Relaxed crystal structures

TlAgPbAs2S5 (P-1), relaxed in r2SCAN+rVV10:
{"group": "P-1", "cell": {"a": 7.838, "b": 8.058, "c": 9.126, "alpha": 64.81, "beta": 74.83, "gamma": 66.86}, "sites": [["Tl", "2i", 0.1973, 0.3558, 0.3671], ["Ag", "2i", 0.3931, 0.7433, 0.4092], ["Pb", "2i", 0.2527, 0.0358, 0.906], ["As", "2i", 0.0459, 0.8835, 0.6923], ["As", "2i", 0.391, 0.4651, 0.8638], ["S", "2i", 0.1206, 0.8457, 0.2543], ["S", "2i", 0.1283, 0.6783, 0.9524], ["S", "2i", 0.2802, 0.4287, 0.6786], ["S", "2i", 0.3199, 0.9363, 0.5887], ["S", "2i", 0.3701, 0.2, 0.0841]]}
